Relaxed structures from a DFT study of an O vacancy near the interface of amorphous HfO2 on amorphous In2O3

They can include metastable forms and reference structures, such as a clean host or a free molecule. Learned potentials proposed many of the starting structures, and made any amorphous part.

A reaction's end (HHf40In52O157, charge +1), relaxed in r2SCAN:
250
Lattice="11 0 0 0 11 0 0 0 26.2338" pbc="T T T"
O 10.898 9.492 0.029
Hf 7.718 8.116 0.174
O 5.928 9.413 0.223
O 9.557 7.135 0.252
O 0.057 4.607 0.416
Hf 5.785 5.309 0.384
In 1.913 5.717 0.506
In 9.854 0.237 0.635
O 1.12 0.807 0.606
O 4.077 6.29 0.653
O 7.641 1.095 0.857
O 2.734 3.656 0.996
O 2.916 9.632 1.155
In 5.742 0.22 1.414
In 0.771 2.93 1.436
In 4.442 8.194 1.528
O 3.893 1.291 1.649
O 8.643 9.376 1.622
O 6.588 7.037 1.657
O 9.917 1.991 1.874
In 10.747 8.291 1.88
In 7.941 2.968 2.011
O 1.555 7.211 2.065
O 5.776 4.2 2.157
In 2.158 0.126 2.453
In 4.003 3.095 2.723
H 6.135 1.351 2.851
O 1.006 4.724 2.942
O 8.271 4.801 3.006
O 5.487 9.725 3.031
O 0.213 10.17 3.049
O 1.424 1.95 3.287
In 7.506 9.088 3.31
In 6.427 5.896 3.5
O 4.337 7.219 3.479
In 10.153 5.351 3.634
O 10.044 7.478 3.741
In 2.34 6.37 3.795
In 10.223 1.382 3.876
O 8.105 2.076 3.967
O 3.459 4.469 4.231
O 7.186 7.529 4.533
O 2.707 10.513 4.487
O 4.445 1.997 4.585
In 6.364 0.896 4.671
O 10.356 3.346 4.702
In 1.489 3.577 4.717
In 4.255 8.935 4.818
O 7.932 10.435 4.849
In 0.8 9.56 5.02
O 2.253 8 5.246
O 6.433 4.955 5.436
In 8.308 3.565 5.527
O 1.22 5.56 5.596
O 10.669 0.452 5.656
O 9.268 5.46 5.697
In 8.973 7.483 5.677
In 4.8 3.69 5.823
In 3.224 0.821 6.108
O 5.125 10.642 6.084
O 6.754 2.324 6.264
O 1.845 2.492 6.432
O 10.377 8.872 6.458
O 4.625 7.889 6.652
In 8.982 10.505 6.65
In 2.625 6.698 6.992
In 10.744 4.939 7.121
O 4.188 5.169 7.235
In 6.025 6.31 7.177
O 7.595 7.874 7.207
O 4.223 2.302 7.429
O 9.637 3.076 7.406
In 0.326 1.542 7.523
O 1.884 10.855 7.567
In 6.01 1.35 7.921
In 5.731 9.293 7.895
O 7.398 10.732 8.045
O 1.605 5.006 8.148
O 10.115 6.513 8.34
O 10.117 0.065 8.378
In 2.979 3.566 8.55
O 7.296 5.114 8.591
O 1.722 7.679 8.575
In 0.356 9.217 8.583
O 4.698 10.918 8.975
In 8.273 7.147 9.115
O 5.94 7.591 9.12
O 1.512 2.125 9.346
In 8.691 3.45 9.333
In 2.65 0.294 9.576
O 6.623 2.352 9.637
In 0.759 6.049 9.749
O 9.553 8.849 9.71
O 10.481 4.32 9.873
In 8.621 10.782 9.997
O 4.05 4.158 10.187
In 6.04 4.468 10.19
O 1.338 9.948 10.427
O 9.329 1.782 10.621
O 6.677 9.972 10.792
In 5.573 0.759 10.88
In 0.351 2.88 11.072
O 7.915 7.284 11.203
In 5.682 7.974 11.18
O 3.595 1.077 11.316
O 7.853 4.252 11.28
O 3.564 7.416 11.264
O 1.655 4.739 11.505
O 0.455 7.151 11.463
O 5.735 5.868 11.751
In 9.681 8.264 11.83
In 1.992 8.598 11.881
In 3.649 5.405 11.967
O 9.022 10.285 12.07
In 8.269 2.573 12.418
O 6.726 1.166 12.507
O 0.971 1.61 12.733
O 10.225 3.685 12.835
In 7.68 5.829 12.762
In 3.055 2.202 13.005
In 0.227 5.511 12.97
O 4.423 3.699 13.121
O 5.821 8.687 13.187
In 10.486 0.007 13.329
O 0.201 9.061 13.293
In 7.201 10.248 13.256
O 9.498 6.79 13.421
O 3.116 9.094 13.561
O 9.267 1.588 14.011
O 7.194 3.524 14.141
O 1.56 3.999 14.229
O 3.979 6.1 14.17
O 3.656 1.029 14.599
Hf 0.12 2.683 14.601
O 6.714 6.049 14.587
O 0.786 6.489 14.745
Hf 4.519 8.117 14.726
O 8.737 9.319 14.687
Hf 5.38 4.353 14.804
In 2.242 10.459 14.835
O 0.501 0.58 15.132
Hf 10.44 8.057 15.135
O 6.893 0.388 15.154
Hf 2.421 5.543 15.532
Hf 7.931 2.25 15.602
O 9.677 3.682 15.631
O 1.191 8.87 15.729
O 6.17 8.46 15.847
O 3.576 3.888 15.932
O 3.859 9.786 16.089
Hf 4.923 0.653 16.198
O 5.894 2.646 16.246
O 9.237 6.574 16.278
O 3.336 7.22 16.337
Hf 7.148 6.87 16.446
Hf 8.081 10.117 16.492
O 9.13 0.88 16.591
O 0.878 2.483 16.605
O 5.692 5.394 16.709
O 10.052 9.435 16.907
Hf 9.402 4.772 17.285
Hf 0.076 0.796 17.405
O 1.722 5.095 17.378
Hf 2.265 8.561 17.388
O 8.037 3.273 17.458
O 6.247 10.754 17.485
O 3.659 1.211 17.628
Hf 2.559 3.16 17.65
O 7.846 8.408 17.763
O 1.522 10.457 17.873
Hf 6.234 4.019 17.996
O 0.656 7.525 18.144
O 7.651 5.646 18.24
O 4.388 3.492 18.556
O 10.597 4.483 18.808
Hf 9.907 8.652 18.802
O 8.476 10.417 18.83
O 1.487 1.709 18.957
O 10.074 1.585 19.058
Hf 6.57 9.703 19.125
O 3.163 9.074 19.201
Hf 2.917 0.191 19.365
Hf 1.2 5.856 19.376
O 5.844 7.861 19.355
O 2.117 3.923 19.65
O 3.148 6.282 19.58
O 9.075 7.203 19.899
O 4.956 10.743 19.907
Hf 0.232 2.955 20.147
O 6.145 4.478 20.084
Hf 7.158 6.417 20.197
O 10.499 9.914 20.25
Hf 8.935 0.62 20.442
Hf 4.082 3.704 20.527
Hf 4.037 7.696 20.486
O 7.199 1.812 20.605
O 0.524 7.424 20.673
O 3.676 1.733 20.768
O 7.175 10.257 21.073
O 0.279 4.926 21.216
O 1.927 10.786 21.215
O 8.425 5.152 21.3
O 9.57 2.51 21.369
Hf 5.597 0.804 21.521
O 5.491 6.662 21.484
Hf 0.854 9.123 21.716
Hf 7.442 3.506 21.83
Hf 9.905 6.547 21.837
O 1.083 2.493 22.015
O 3.178 4.721 22.013
O 7.812 7.606 21.99
O 2.803 8.098 22.022
O 5.361 2.872 22.157
O 9.319 0.138 22.392
O 10.03 8.543 22.641
O 4.262 10.953 22.745
Hf 2.435 1.061 22.85
Hf 8.054 9.562 22.88
Hf 1.309 4.446 23.044
O 6.452 4.787 23.206
O 0.672 6.476 23.242
Hf 10.202 1.808 23.31
Hf 6.473 6.804 23.35
O 8.174 2.786 23.536
O 6.8 0.331 23.566
Hf 4.439 4.396 23.632
O 6.18 8.834 23.625
O 0.771 0.639 23.838
O 2.991 2.811 23.849
O 1.187 9.071 23.807
O 9.239 6.309 23.893
O 4.544 6.443 23.91
O 10.736 3.671 24.037
Hf 2.647 7.32 23.953
O 2.505 5.237 24.55
Hf 5.04 10.284 24.524
Hf 10.509 7.893 24.665
O 8.612 9.006 24.802
O 3.119 0.382 24.885
O 3.572 8.875 24.905
O 9.292 1.131 25.075
Hf 7.38 1.791 25.096
In 9.442 4.83 25.372
O 6.882 6.533 25.399
O 5.025 3.819 25.503
O 5.47 1.063 25.62
O 1.359 7.458 25.618
Hf 1.849 9.987 25.624
In 3.555 2.192 25.884
O 7.779 3.767 26.2

A reaction's end (HHf40In52O157, charge +1), relaxed in r2SCAN:
250
Lattice="11 0 0 0 11 0 0 0 26.2338" pbc="T T T"
Hf 7.716 8.093 0.247
O 9.595 7.17 0.275
O 5.793 9.265 0.3
O 0.065 4.58 0.427
Hf 5.923 5.28 0.356
In 1.989 5.575 0.408
O 4.158 6.176 0.518
O 1.13 0.887 0.588
In 9.802 0.215 0.697
O 7.502 1.28 0.884
O 2.745 3.59 1.003
O 2.764 9.702 1.074
In 4.064 8.085 1.327
In 5.833 0.111 1.384
In 0.73 2.901 1.451
O 8.514 9.572 1.517
O 6.818 6.813 1.596
O 4.068 1.276 1.685
In 0.102 8.203 1.652
In 7.997 3.149 1.889
O 1.978 7.159 1.943
O 9.855 1.931 1.974
O 5.842 4.207 2.135
In 2.26 0.169 2.452
In 4.073 3.132 2.71
O 0.244 10.245 2.935
O 0.955 4.744 2.967
O 8.326 4.777 3.166
O 1.495 1.972 3.274
O 5.904 10.204 3.305
O 4.517 7.379 3.376
In 6.516 6.043 3.537
In 7.873 9.289 3.455
O 10.518 7.635 3.599
H 8.057 1.43 3.715
O 7.411 2.159 3.663
In 10.177 5.543 3.667
In 2.419 6.294 3.788
In 10.498 1.144 3.885
O 3.446 4.457 4.226
O 4.422 1.966 4.539
O 7.648 7.579 4.478
O 2.706 10.432 4.461
O 10.194 3.079 4.634
In 1.386 3.567 4.727
O 8.311 10.926 4.7
In 6.153 0.749 4.791
In 0.721 9.305 4.849
In 4.238 8.901 4.873
O 2.288 7.888 5.196
In 8.247 3.58 5.383
O 6.41 5.02 5.43
O 9.357 5.378 5.647
O 1.154 5.506 5.617
O 10.937 0.327 5.717
In 4.812 3.657 5.799
In 3.119 0.764 6.132
In 9.034 7.335 6.135
O 6.766 2.307 6.226
O 5.042 10.553 6.177
O 1.836 2.509 6.438
O 10.366 8.879 6.465
In 9.077 10.597 6.647
O 4.561 7.837 6.711
In 2.58 6.652 7.003
In 10.732 4.82 7.206
O 4.138 5.093 7.233
In 5.928 6.259 7.284
O 7.426 7.863 7.295
O 4.227 2.253 7.395
O 9.636 2.995 7.437
In 0.359 1.539 7.584
O 1.916 10.867 7.707
In 6.029 1.359 7.945
In 5.696 9.268 7.983
O 7.414 10.727 8.01
O 9.932 6.526 8.138
O 1.599 5.003 8.19
O 10.129 0.072 8.434
In 3.007 3.555 8.536
O 7.251 5.108 8.645
O 1.64 7.658 8.568
In 0.382 9.279 8.618
O 4.72 10.935 9.039
In 8.186 7.135 9.205
O 5.851 7.559 9.22
In 8.655 3.427 9.327
O 1.522 2.162 9.393
In 2.663 0.32 9.669
O 6.624 2.353 9.671
O 9.543 8.811 9.721
O 10.433 4.397 9.817
In 0.753 6.079 9.761
In 8.611 10.766 9.996
O 4.032 4.151 10.211
In 6.024 4.449 10.263
O 1.325 9.965 10.497
O 9.347 1.802 10.638
O 6.69 9.956 10.829
In 5.587 0.75 10.912
In 0.329 2.942 11.055
O 7.86 4.262 11.305
O 7.883 7.292 11.277
O 3.524 7.401 11.309
In 5.641 7.964 11.261
O 3.614 1.063 11.394
O 1.621 4.762 11.505
O 0.423 7.16 11.477
O 5.717 5.853 11.82
In 9.661 8.274 11.855
In 1.968 8.597 11.929
In 3.623 5.393 11.985
O 9.031 10.302 12.078
In 8.275 2.573 12.421
O 6.733 1.172 12.537
O 0.964 1.646 12.729
O 10.218 3.705 12.835
In 7.684 5.807 12.809
In 3.043 2.212 13.038
In 0.215 5.529 12.99
O 4.411 3.704 13.146
O 5.803 8.71 13.238
In 10.535 0.051 13.263
O 0.18 9.073 13.319
In 7.212 10.249 13.268
O 9.493 6.798 13.454
O 3.104 9.094 13.596
O 9.271 1.594 14.015
O 7.196 3.559 14.146
O 1.557 4.009 14.236
O 3.974 6.103 14.201
O 3.642 1.04 14.632
Hf 0.113 2.692 14.604
O 6.704 6.074 14.618
O 8.697 9.291 14.715
Hf 5.37 4.374 14.816
O 0.784 6.503 14.76
Hf 4.507 8.123 14.764
In 2.234 10.467 14.86
O 0.491 0.587 15.123
Hf 10.428 8.072 15.143
O 6.886 0.399 15.168
Hf 2.412 5.549 15.542
Hf 7.925 2.261 15.594
O 9.677 3.698 15.628
O 1.183 8.876 15.745
O 3.568 3.892 15.947
O 6.142 8.467 15.902
O 3.848 9.793 16.118
Hf 4.921 0.659 16.208
O 5.888 2.655 16.246
O 9.235 6.588 16.3
O 3.323 7.218 16.365
Hf 7.14 6.882 16.466
Hf 8.074 10.135 16.499
O 9.121 0.899 16.593
O 0.872 2.48 16.609
O 5.679 5.402 16.728
O 10.056 9.477 16.914
Hf 9.399 4.78 17.284
Hf 0.062 0.79 17.398
O 8.033 3.281 17.45
O 1.704 5.089 17.383
Hf 2.253 8.565 17.399
O 6.243 10.766 17.498
O 3.657 1.214 17.645
Hf 2.553 3.157 17.651
O 7.861 8.42 17.775
O 1.518 10.465 17.88
Hf 6.231 4.018 17.996
O 0.637 7.525 18.138
O 7.645 5.648 18.249
O 4.386 3.482 18.562
O 10.588 4.475 18.81
Hf 9.893 8.653 18.788
O 8.469 10.432 18.831
O 1.481 1.709 18.965
O 10.065 1.584 19.06
Hf 6.567 9.709 19.128
O 3.15 9.088 19.215
O 5.839 7.865 19.346
Hf 2.915 0.196 19.368
Hf 1.197 5.849 19.359
O 3.135 6.3 19.559
O 2.119 3.921 19.652
O 9.067 7.207 19.901
O 4.959 10.748 19.92
Hf 0.225 2.949 20.139
O 6.148 4.463 20.09
Hf 7.15 6.414 20.193
O 10.49 9.912 20.244
Hf 8.943 0.611 20.449
Hf 4.089 3.69 20.527
Hf 4.026 7.701 20.479
O 7.207 1.807 20.607
O 0.521 7.417 20.657
O 3.657 1.73 20.803
O 7.189 10.252 21.072
O 0.278 4.912 21.208
O 1.905 10.79 21.219
O 8.437 5.141 21.278
O 9.579 2.491 21.389
Hf 5.623 0.792 21.542
O 5.474 6.655 21.455
Hf 0.843 9.117 21.693
Hf 7.448 3.507 21.822
Hf 9.908 6.536 21.812
O 1.074 2.474 22.015
O 3.19 4.719 21.999
O 7.801 7.591 21.993
O 2.793 8.107 22.024
O 5.373 2.861 22.166
O 9.336 0.122 22.412
O 10.019 8.534 22.613
O 4.247 10.921 22.722
Hf 2.46 1.083 22.816
Hf 8.055 9.547 22.878
Hf 1.326 4.425 23.007
O 6.452 4.807 23.18
O 0.704 6.467 23.202
Hf 10.19 1.787 23.335
Hf 6.426 6.826 23.332
O 6.786 0.356 23.518
O 8.187 2.794 23.538
Hf 4.45 4.393 23.628
O 6.147 8.858 23.575
O 3.001 2.824 23.828
O 1.15 9.056 23.799
O 0.798 0.625 23.883
O 9.284 6.302 23.875
O 4.499 6.459 23.862
Hf 2.598 7.318 23.945
O 10.767 3.648 24.033
O 2.513 5.212 24.532
Hf 4.996 10.243 24.497
Hf 10.476 7.895 24.642
O 3.147 0.441 24.835
O 8.573 8.965 24.788
O 3.482 8.892 24.929
O 9.238 1.124 25.12
Hf 7.327 1.8 25.067
In 9.511 4.837 25.322
O 6.878 6.591 25.333
O 5.132 3.722 25.45
Hf 1.757 10.162 25.498
O 5.482 0.942 25.591
O 1.269 7.358 25.637
In 3.631 2.184 25.893
O 7.809 3.885 26.133
O 10.884 9.53 26.205

A reaction's end (HHf40In52O157, charge +1), relaxed in r2SCAN:
250
Lattice="11 0 0 0 11 0 0 0 26.2338" pbc="T T T"
O 9.525 7.118 0.223
Hf 7.704 8.09 0.157
O 5.871 9.377 0.236
O 10.992 4.471 0.288
Hf 5.733 5.286 0.377
In 9.831 0.166 0.533
In 1.797 5.623 0.521
O 1.119 0.736 0.617
O 3.981 6.204 0.608
O 7.473 1.266 0.874
O 2.672 3.574 0.944
O 2.888 9.583 1.164
In 5.763 0.192 1.356
In 0.698 2.829 1.409
In 4.382 8.111 1.365
O 8.657 9.469 1.497
O 6.512 7.067 1.632
O 3.987 1.28 1.682
In 8.156 3.101 1.826
O 9.855 1.809 1.886
In 10.738 8.312 1.877
O 1.387 7.061 2.144
O 5.684 4.314 2.197
In 2.224 0.071 2.486
In 3.904 3.152 2.678
O 0.805 4.513 2.787
O 8.342 4.957 2.76
O 0.298 10.104 3.156
O 5.897 10.218 3.242
O 1.435 1.86 3.271
O 4.238 7.469 3.405
In 7.82 9.153 3.362
In 6.589 5.966 3.485
H 6.485 3.107 3.561
In 10.152 5.463 3.633
O 9.698 7.616 3.632
O 7.238 2.502 3.671
In 10.273 1.039 3.824
In 2.322 6.456 3.888
O 3.258 4.518 4.171
O 4.585 2.088 4.512
O 10.035 3.072 4.482
O 2.837 10.501 4.519
O 8.424 10.832 4.514
In 1.23 3.504 4.624
O 7.043 7.704 4.589
In 6.371 0.782 4.67
In 4.4 8.981 4.872
O 0.798 5.535 5.246
In 0.93 9.643 5.232
O 6.433 4.852 5.405
O 2.259 7.965 5.423
In 8.316 3.524 5.62
O 9.148 5.488 5.647
O 10.893 0.536 5.735
In 4.585 3.871 5.701
In 8.952 7.554 5.751
In 3.311 0.907 6.097
O 5.211 10.696 6.137
O 7.449 1.744 6.308
O 1.952 2.647 6.384
O 10.302 9.008 6.483
In 8.996 10.83 6.634
O 4.695 7.98 6.736
In 10.737 5.089 7.081
O 4.206 5.294 7.214
In 6.094 6.3 7.184
In 2.809 6.961 7.236
O 4.399 2.445 7.317
O 7.573 7.852 7.262
O 9.771 3.187 7.396
In 0.436 1.644 7.548
O 1.981 10.946 7.547
In 6.102 1.365 7.873
O 1.66 5.19 8.016
In 5.799 9.305 8.048
O 7.456 10.676 8.128
O 10.143 6.63 8.327
O 10.164 0.183 8.409
In 3.017 3.668 8.464
O 7.358 5.115 8.581
In 0.283 9.295 8.626
O 1.739 7.832 8.745
O 4.728 0.007 8.961
In 8.285 7.169 9.166
O 5.943 7.541 9.184
O 1.601 2.228 9.327
In 8.749 3.478 9.323
In 2.673 0.341 9.589
O 6.673 2.382 9.604
In 0.788 6.095 9.746
O 10.534 4.38 9.848
O 9.534 8.894 9.757
In 8.632 10.832 10.015
O 4.072 4.237 10.123
In 6.076 4.492 10.18
O 1.306 10.058 10.472
O 9.381 1.831 10.636
O 6.642 9.974 10.819
In 5.592 0.806 10.857
In 0.39 2.936 11.066
O 7.924 7.303 11.245
In 5.686 7.976 11.232
O 3.616 1.101 11.331
O 7.892 4.286 11.268
O 3.571 7.431 11.264
O 1.675 4.781 11.491
O 0.453 7.184 11.472
O 5.753 5.86 11.777
In 1.998 8.634 11.843
In 9.679 8.295 11.865
In 3.667 5.417 11.954
O 9.01 10.321 12.084
In 8.291 2.603 12.407
O 6.747 1.201 12.486
O 0.982 1.648 12.72
O 10.241 3.722 12.829
In 7.704 5.826 12.781
In 3.066 2.211 13.013
In 0.246 5.546 12.969
O 4.427 3.711 13.111
O 5.817 8.699 13.227
In 7.185 10.272 13.243
In 10.526 0.061 13.263
O 0.189 9.095 13.306
O 9.512 6.804 13.443
O 3.1 9.09 13.554
O 9.278 1.611 14
O 7.199 3.549 14.13
O 1.568 4.014 14.221
O 3.985 6.105 14.178
O 3.647 1.026 14.598
Hf 0.12 2.706 14.594
O 6.722 6.061 14.593
Hf 4.503 8.127 14.737
O 8.694 9.283 14.702
Hf 5.378 4.369 14.792
O 0.788 6.5 14.758
In 2.226 10.454 14.822
O 6.883 0.397 15.141
O 0.498 0.594 15.112
Hf 10.426 8.069 15.13
Hf 2.421 5.548 15.53
Hf 7.927 2.259 15.582
O 9.674 3.698 15.62
O 1.179 8.875 15.733
O 3.571 3.884 15.925
O 6.134 8.456 15.885
O 3.84 9.792 16.09
Hf 4.911 0.657 16.19
O 5.888 2.651 16.229
O 9.236 6.587 16.29
O 3.325 7.22 16.347
Hf 7.138 6.875 16.442
Hf 8.067 10.124 16.479
O 9.117 0.887 16.573
O 0.865 2.487 16.596
O 5.677 5.397 16.702
O 10.049 9.468 16.905
Hf 9.393 4.779 17.273
Hf 0.063 0.785 17.376
O 8.028 3.276 17.441
O 1.718 5.093 17.375
Hf 2.249 8.559 17.386
O 6.233 10.757 17.472
O 3.646 1.209 17.622
Hf 2.549 3.154 17.633
O 7.845 8.409 17.764
O 1.512 10.455 17.867
Hf 6.221 4.014 17.977
O 0.637 7.523 18.143
O 7.634 5.643 18.231
O 4.377 3.484 18.545
O 10.587 4.473 18.793
Hf 9.885 8.649 18.779
O 8.451 10.42 18.812
O 1.471 1.7 18.942
O 10.06 1.566 19.036
Hf 6.548 9.696 19.105
O 3.134 9.059 19.213
O 5.823 7.851 19.346
Hf 2.898 0.183 19.352
Hf 1.192 5.845 19.361
O 2.102 3.909 19.637
O 3.14 6.262 19.585
O 9.074 7.182 19.882
O 4.934 10.731 19.89
Hf 0.214 2.94 20.117
O 6.135 4.465 20.074
Hf 7.143 6.414 20.174
O 10.471 9.892 20.244
Hf 8.912 0.608 20.416
Hf 4.062 3.687 20.511
Hf 4.02 7.682 20.489
O 7.168 1.792 20.572
O 0.526 7.407 20.677
O 3.649 1.719 20.757
O 7.151 10.239 21.052
O 0.266 4.918 21.195
O 1.895 10.769 21.203
O 9.54 2.498 21.337
O 8.404 5.148 21.288
Hf 5.576 0.786 21.509
O 5.48 6.643 21.477
Hf 0.84 9.102 21.708
Hf 7.412 3.494 21.781
Hf 9.885 6.539 21.807
O 1.054 2.47 21.99
O 3.162 4.699 22.001
O 7.792 7.609 21.955
O 2.792 8.064 22.039
O 5.341 2.851 22.141
O 9.282 0.126 22.372
O 10.018 8.537 22.631
O 4.216 10.914 22.712
Hf 2.389 1.037 22.832
Hf 8.03 9.544 22.854
Hf 1.282 4.422 23.01
O 6.433 4.757 23.195
Hf 10.148 1.795 23.276
O 0.622 6.447 23.255
Hf 6.476 6.768 23.331
O 6.75 0.315 23.514
O 8.127 2.753 23.487
Hf 4.415 4.366 23.62
O 6.164 8.802 23.614
O 0.714 0.629 23.825
O 2.978 2.771 23.831
O 9.155 6.332 23.846
O 1.182 9.035 23.814
O 10.668 3.669 23.942
O 4.535 6.407 23.908
Hf 2.628 7.267 23.966
O 2.478 5.193 24.522
Hf 5.001 10.245 24.465
Hf 10.489 7.87 24.649
O 8.588 9.006 24.788
O 3.073 0.337 24.855
O 3.561 8.816 24.942
O 9.198 1.14 25.073
Hf 7.287 1.816 25.052
In 9.404 4.833 25.267
O 6.833 6.528 25.395
O 5.415 1.001 25.547
O 5.028 3.759 25.492
O 1.333 7.393 25.635
Hf 1.839 9.947 25.62
In 3.537 2.141 25.862
O 7.742 3.806 26.089
O 10.901 9.439 26.23

A reaction's end (HHf40In52O157, charge +1), relaxed in r2SCAN:
250
Lattice="11 0 0 0 11 0 0 0 26.2338" pbc="T T T"
O 10.873 9.498 0.014
Hf 7.697 8.101 0.214
O 9.517 7.147 0.263
O 5.8 9.433 0.319
Hf 5.636 5.412 0.399
O 10.918 4.573 0.465
In 1.786 5.674 0.519
O 3.925 6.367 0.542
In 9.818 0.231 0.613
O 1.04 0.859 0.589
O 7.731 0.886 0.729
O 2.651 3.686 0.936
O 2.729 9.72 1.119
In 4.176 8.264 1.322
In 5.764 0.339 1.391
In 0.702 2.909 1.458
O 3.866 1.296 1.596
O 6.571 7.055 1.642
O 8.665 9.351 1.639
In 10.735 8.329 1.878
O 9.871 1.927 1.961
In 7.848 2.888 1.971
O 1.54 7.25 2.051
O 5.526 4.464 2.185
H 6.128 2.053 2.28
In 2.111 0.194 2.454
In 3.878 3.105 2.721
O 0.963 4.78 2.933
O 8.188 4.724 2.999
O 0.175 10.24 3.117
O 1.718 2.119 3.211
O 4.259 7.525 3.343
In 7.563 9.161 3.342
O 5.76 10.277 3.275
In 10.075 5.329 3.538
In 6.44 5.936 3.473
O 9.961 7.458 3.683
In 2.316 6.428 3.795
In 9.954 1.199 3.939
O 7.951 2.033 3.949
O 3.414 4.536 4.252
O 4.516 2.022 4.545
O 7.134 7.595 4.526
O 2.716 10.565 4.489
O 10.285 3.24 4.599
In 6.346 0.851 4.703
In 1.403 3.606 4.709
In 4.242 9.008 4.849
O 8.169 10.52 4.832
In 0.832 9.627 5.086
O 2.248 8.029 5.273
O 6.432 4.999 5.427
In 8.282 3.57 5.484
O 9.278 5.446 5.636
O 1.185 5.589 5.598
In 8.977 7.479 5.644
O 10.718 0.469 5.713
In 4.794 3.731 5.784
In 3.224 0.884 6.1
O 5.122 10.659 6.141
O 6.769 2.337 6.282
O 1.841 2.538 6.423
O 10.401 8.847 6.469
O 4.63 7.912 6.65
In 9.018 10.468 6.726
In 2.617 6.703 6.995
In 10.732 4.968 7.114
O 4.191 5.192 7.23
In 6.029 6.334 7.172
O 7.622 7.886 7.189
O 4.234 2.336 7.404
O 9.654 3.1 7.399
In 0.336 1.572 7.536
O 1.908 10.88 7.562
In 6.016 1.38 7.931
In 5.715 9.32 7.919
O 1.6 5.018 8.144
O 7.402 10.742 8.065
O 10.148 0.077 8.42
O 10.114 6.516 8.35
In 2.989 3.591 8.533
O 7.301 5.133 8.59
O 1.733 7.684 8.59
In 0.373 9.221 8.611
O 4.704 10.955 8.993
In 8.275 7.163 9.112
O 5.956 7.612 9.115
O 1.524 2.146 9.346
In 8.699 3.468 9.329
In 2.655 0.318 9.584
O 6.627 2.37 9.651
O 9.553 8.859 9.711
In 0.766 6.047 9.755
O 10.485 4.327 9.891
In 8.62 10.796 10.016
O 4.056 4.176 10.177
In 6.048 4.481 10.188
O 1.355 9.96 10.436
O 9.329 1.795 10.621
O 6.669 9.986 10.805
In 5.569 0.782 10.899
In 0.356 2.88 11.077
O 7.916 7.296 11.203
In 5.686 7.985 11.183
O 3.591 1.1 11.331
O 7.86 4.267 11.283
O 3.572 7.423 11.256
O 1.663 4.745 11.511
O 0.46 7.157 11.462
O 5.739 5.879 11.747
In 9.685 8.266 11.832
In 2.001 8.6 11.883
In 3.657 5.411 11.965
O 9.026 10.286 12.073
In 8.278 2.587 12.42
O 6.741 1.174 12.512
O 0.965 1.606 12.735
O 10.231 3.688 12.841
In 7.681 5.841 12.762
In 3.044 2.223 13.026
In 0.231 5.514 12.968
O 4.438 3.702 13.115
O 5.83 8.686 13.191
In 10.485 0.001 13.341
O 0.209 9.058 13.294
In 7.203 10.251 13.257
O 9.502 6.792 13.42
O 3.126 9.091 13.56
O 9.271 1.589 14.011
O 7.203 3.526 14.145
O 1.578 3.98 14.221
O 3.98 6.099 14.164
O 3.656 1.028 14.601
Hf 0.123 2.679 14.603
O 6.71 6.052 14.586
O 0.786 6.474 14.749
Hf 4.527 8.114 14.727
O 8.75 9.322 14.684
Hf 5.388 4.349 14.802
In 2.248 10.453 14.833
O 0.506 0.573 15.135
Hf 10.445 8.053 15.139
O 6.896 0.382 15.153
Hf 2.429 5.536 15.528
Hf 7.935 2.242 15.601
O 9.682 3.677 15.632
O 1.2 8.862 15.727
O 6.179 8.46 15.846
O 3.584 3.881 15.928
O 3.866 9.779 16.087
Hf 4.927 0.647 16.198
O 5.898 2.639 16.242
O 9.233 6.57 16.273
O 3.344 7.212 16.334
Hf 7.149 6.866 16.45
Hf 8.084 10.109 16.492
O 9.135 0.871 16.585
O 0.886 2.476 16.602
O 5.693 5.388 16.707
O 10.055 9.422 16.907
Hf 9.398 4.769 17.28
Hf 0.083 0.785 17.397
O 1.734 5.087 17.374
Hf 2.272 8.549 17.389
O 8.037 3.266 17.457
O 6.25 10.75 17.484
O 3.661 1.199 17.628
Hf 2.566 3.15 17.645
O 7.845 8.4 17.763
O 1.525 10.445 17.872
Hf 6.237 4.014 17.996
O 0.655 7.513 18.128
O 7.649 5.642 18.244
O 4.396 3.469 18.555
O 10.602 4.474 18.788
Hf 9.914 8.642 18.806
O 8.479 10.408 18.82
O 10.077 1.575 19.041
O 1.493 1.698 18.952
Hf 6.571 9.694 19.122
O 3.166 9.07 19.203
Hf 2.92 0.179 19.367
Hf 1.203 5.849 19.364
O 5.833 7.857 19.359
O 2.126 3.915 19.639
O 3.141 6.296 19.569
O 9.055 7.212 19.906
O 4.962 10.74 19.91
Hf 0.233 2.947 20.126
O 6.139 4.476 20.084
Hf 7.143 6.417 20.205
O 10.5 9.914 20.246
Hf 8.944 0.608 20.432
Hf 4.09 3.684 20.525
Hf 4.024 7.695 20.503
O 7.205 1.804 20.599
O 0.507 7.431 20.648
O 3.663 1.718 20.791
O 7.185 10.244 21.064
O 0.279 4.921 21.188
O 1.926 10.768 21.214
O 9.582 2.496 21.345
O 8.428 5.145 21.286
Hf 5.623 0.786 21.53
O 5.479 6.665 21.491
Hf 0.844 9.111 21.72
Hf 7.442 3.503 21.822
Hf 9.899 6.539 21.828
O 1.082 2.473 21.999
O 3.189 4.728 21.985
O 7.794 7.6 22.001
O 2.784 8.09 22.042
O 5.373 2.858 22.151
O 9.335 0.126 22.383
O 10.011 8.53 22.639
O 4.264 10.929 22.74
Hf 2.477 1.075 22.815
Hf 8.053 9.554 22.882
Hf 1.316 4.452 23.013
O 6.45 4.793 23.194
O 0.657 6.471 23.201
Hf 10.242 1.797 23.278
Hf 6.459 6.813 23.368
O 6.798 0.328 23.518
O 8.216 2.798 23.513
Hf 4.435 4.413 23.621
O 6.157 8.844 23.652
O 0.823 0.605 23.842
O 3 2.827 23.813
O 1.153 9.045 23.821
O 9.221 6.279 23.894
O 4.527 6.46 23.917
O 10.764 3.66 24.022
Hf 2.61 7.319 23.989
O 2.486 5.235 24.516
Hf 5.021 10.3 24.537
Hf 10.464 7.866 24.678
O 8.573 8.999 24.806
O 3.144 0.439 24.87
O 9.364 1.14 25.02
O 3.51 8.907 24.962
Hf 7.429 1.752 25.056
In 9.386 4.745 25.313
O 6.853 6.54 25.406
O 4.985 3.875 25.509
Hf 1.757 10.126 25.532
O 5.498 1.1 25.576
O 1.264 7.362 25.607
In 3.564 2.247 25.87
O 7.78 3.636 26.171
